Relaxed structures from a DFT study of the aqueous cleavage of the Si-N bond of Si(OH)3-NHSi(OH)3 (a cluster model of silicon nitride) by water (helped by H3PO4); 3 further explicit waters

They can include metastable forms and fragments. Learned potentials proposed many of the starting structures.

The reactants' complex (18 H, 1 N, 14 O, 1 P and 2 Si atoms, singlet), relaxed in B3LYP-D4 in a continuum of water:
36
pbc="F F F"
O -0.294 2.651 -1.842
Si -0.101 1.026 -2.036
O 0.213 0.576 -3.577
O -1.55 0.361 -1.631
N 1.197 0.476 -1.077
Si 2 1.102 0.307
O 3.012 2.343 -0.062
O 2.849 -0.099 1.008
O 0.97 1.72 1.429
O 1.353 -2.344 1.266
O -2.282 0.58 0.899
P -1.788 -0.428 1.905
O -0.671 0.205 2.837
O -2.931 -0.81 2.955
O -1.311 -1.751 1.344
O -1.199 3.131 0.823
O 1.073 -2.774 -1.407
O -1.408 -2.246 -1.119
H 0.448 3.239 -2.052
H -0.492 0.638 -4.24
H -1.862 0.49 -0.684
H -1.426 -2.081 -0.086
H 3.574 2.252 -0.846
H 2.359 -0.946 1.173
H 0.251 2.371 1.182
H 0.395 -2.139 1.411
H 1.59 -3.017 1.922
H 1.478 -0.483 -1.301
H 0.009 0.754 2.343
H -3.362 -0.046 3.376
H -1.715 2.296 0.916
H -1.053 3.208 -0.14
H 1.319 -2.754 -0.448
H 1.315 -3.656 -1.731
H -0.434 -2.522 -1.32
H -1.525 -1.324 -1.497

The products' complex (18 H, 1 N, 14 O, 1 P and 2 Si atoms, singlet), relaxed in B3LYP-D4 in a continuum of water:
36
pbc="F F F"
O -1.217 -2.375 -0.862
Si -0.114 -1.729 -1.833
O -0.232 -0.124 -2.031
O -0.073 -2.613 -3.193
N 1.516 -1.915 -1.057
Si 1.633 1.218 0.921
O 1.677 2.185 2.22
O 3.084 1.306 0.199
O 1.318 -0.355 1.296
O -2.707 0.685 -2.036
O -3.614 0.307 2.461
P -2.325 0.144 1.53
O -2.033 1.654 1.108
O -1.157 -0.406 2.311
O -2.777 -0.664 0.341
O 3.353 -0.046 -2.164
O -0.028 1.336 4.114
O 0.407 1.74 -0.065
H -1.818 -1.758 -0.337
H -1.171 0.24 -2.148
H 0.513 -2.371 -3.927
H 1.511 -1.524 -0.088
H 1.062 1.959 2.972
H 3.217 0.863 -0.675
H 0.405 -0.506 1.668
H -2.915 0.232 -1.181
H -3.277 0.268 -2.7
H -3.449 0.767 3.302
H -1.153 1.776 0.659
H 1.822 -2.894 -1.001
H 3.017 0.436 -2.937
H 4.263 -0.295 -2.395
H -0.689 1.996 4.376
H 2.256 -1.38 -1.567
H -0.523 0.685 3.557
H 0.217 1.159 -0.838

An intermediate (18 H, 1 N, 14 O, 1 P and 2 Si atoms, singlet), relaxed in B3LYP-D4 in a continuum of water:
36
pbc="F F F"
O -0.18 -2.815 -2.063
Si 1.319 -2.251 -1.773
O 1.779 -2.215 -0.222
O 2.434 -3.127 -2.563
N 1.334 -0.543 -2.328
Si 0.366 0.759 -1.17
O 0.512 1.833 -2.418
O 1.545 0.643 0.002
O -0.903 -0.299 -1.149
O -2.155 -0.593 1.21
O 0.476 -0.257 3.707
P 0.346 1.282 3.29
O -0.828 1.433 2.329
O 1.682 1.63 2.481
O 0.332 2.088 4.542
O -0.464 2.017 -0.119
O -2.705 3.002 -1.027
O 0.028 -2.106 1.761
H -0.862 -2.154 -1.817
H 1.101 -2.22 0.516
H 2.374 -3.243 -3.524
H 2.294 -0.2 -2.454
H 0.216 2.741 -2.256
H 2.02 -0.207 0.054
H -1.496 -0.312 -0.356
H -0.855 -1.733 1.51
H -3.089 -0.697 1.443
H 0.362 -0.92 2.974
H -1.798 0.163 1.748
H 1.67 1.292 1.543
H -1.327 2.403 -0.472
H -0.595 1.809 0.882
H -2.574 3.836 -1.506
H -3.119 2.406 -1.673
H -0.153 -2.969 2.165
H 0.914 -0.474 -3.264
